Relaxed structures: P42/nmc Zn3P2(100) on Fm-3m K2SiF6(110)

1 cell of Zn3P2(100) on 2 of K2SiF6(110), with [010] along [001]; the film is strained by −1.1% and −1.1% in the plane and +0.8% along its normal. The learned potential PET-MAD placed the film on the substrate, for up to three pairs of terminations. DFT then relaxed up to 6 Å on each side of the interface, with the rest of the substrate held and the rest of the film rigid, and the same atoms of each slab alone.

The strained slab of P42/nmc Zn3P2(100) alone (48 P and 72 Zn atoms), relaxed in r2SCAN+rVV10:
120
Lattice="0 7.9047 0 -11.179 0 0 0 0 38.4" pbc="T T F"
P -8.6 1.857 6.966
P -8.609 6.069 6.97
Zn -7.176 0.006 7.184
Zn -9.473 3.961 7.354
Zn -9.831 0.015 7.679
P -5.686 0.008 8.946
P -5.701 3.964 8.913
P -0.093 3.966 8.914
Zn -7.606 2.395 8.997
Zn -7.612 5.528 9.002
P -0.382 0.022 9.16
Zn -4.618 1.937 9.422
Zn -4.609 5.99 9.416
Zn -1.181 2.098 9.499
Zn -1.164 5.845 9.495
Zn -9.783 3.959 10.741
Zn -9.883 0.012 10.82
Zn -6.872 0.008 11.035
P -3.013 2.008 11.111
Zn -4.811 3.972 11.093
P -3 5.905 11.104
P -8.541 1.953 11.166
P -8.552 5.974 11.166
Zn -1.778 0.011 11.405
Zn -1.816 3.955 11.597
P -5.767 0.017 13.159
Zn -4.229 1.784 13.16
Zn -10.173 1.915 13.154
Zn -7.294 2.232 13.153
P -0.128 3.915 13.156
P -5.741 3.977 13.157
Zn -7.312 5.712 13.158
Zn -10.201 5.929 13.157
Zn -4.181 6.196 13.154
P -0.234 7.883 13.154
Zn -1.798 0.018 14.896
Zn -1.682 3.953 14.9
Zn -6.959 0.022 15.149
P -8.577 1.967 15.145
P -8.602 5.985 15.15
P -3.018 2.018 15.2
Zn -4.633 3.967 15.194
P -2.985 5.905 15.193
Zn -9.912 0.031 15.439
Zn -9.795 3.967 15.446
P -5.851 0.01 17.188
P -0.285 0.064 17.186
Zn -4.303 1.759 17.191
Zn -1.422 2.063 17.189
Zn -7.366 2.201 17.182
P -5.823 3.966 17.186
P -0.18 4 17.188
Zn -7.41 5.695 17.189
Zn -1.39 5.955 17.187
Zn -4.284 6.181 17.181
Zn -9.915 0.037 18.935
Zn -9.799 3.975 18.931
Zn -6.959 0.024 19.227
P -8.575 1.973 19.221
P -3.018 2.018 19.182
Zn -4.636 3.969 19.179
P -2.989 5.905 19.174
P -8.604 5.991 19.226
Zn -1.8 0.016 19.473
Zn -1.683 3.955 19.472
P -5.767 0.017 21.219
Zn -4.229 1.784 21.22
Zn -10.173 1.915 21.214
Zn -7.294 2.232 21.213
P -0.128 3.915 21.216
P -5.741 3.977 21.217
Zn -7.312 5.712 21.218
Zn -10.201 5.929 21.217
Zn -4.181 6.196 21.214
P -0.234 7.883 21.214
Zn -1.798 0.018 22.956
Zn -1.682 3.953 22.96
Zn -6.959 0.022 23.209
P -8.577 1.967 23.205
P -8.602 5.985 23.209
P -3.018 2.018 23.26
Zn -4.633 3.967 23.254
P -2.985 5.905 23.253
Zn -9.912 0.031 23.499
Zn -9.795 3.967 23.506
P -5.851 0.01 25.248
P -0.285 0.064 25.246
Zn -1.422 2.063 25.25
Zn -7.366 2.201 25.242
P -5.823 3.966 25.246
P -0.18 4 25.248
Zn -7.41 5.695 25.249
Zn -1.39 5.955 25.247
Zn -4.284 6.181 25.241
Zn -4.303 1.759 25.251
Zn -9.762 0.038 26.787
Zn -9.795 3.983 26.977
P -3.045 2.044 27.218
P -3.038 5.916 27.213
Zn -6.774 0.025 27.305
P -8.577 1.978 27.308
P -8.585 6 27.315
Zn -4.718 3.985 27.377
Zn -1.69 3.981 27.541
Zn -1.818 0.031 27.641
Zn -10.428 1.887 28.873
Zn -10.442 6.062 28.875
Zn -6.958 2.064 28.984
Zn -6.968 5.912 28.996
P -0.028 3.972 29.215
Zn -4.001 6.356 29.349
Zn -3.999 1.617 29.362
P -5.883 0.035 29.485
P -0.341 0.026 29.475
P -5.892 3.99 29.481
Zn -1.751 3.988 30.694
Zn -2.145 0.036 31.046
Zn -4.414 3.987 31.257
P -2.984 2.145 31.377
P -2.987 5.831 31.367
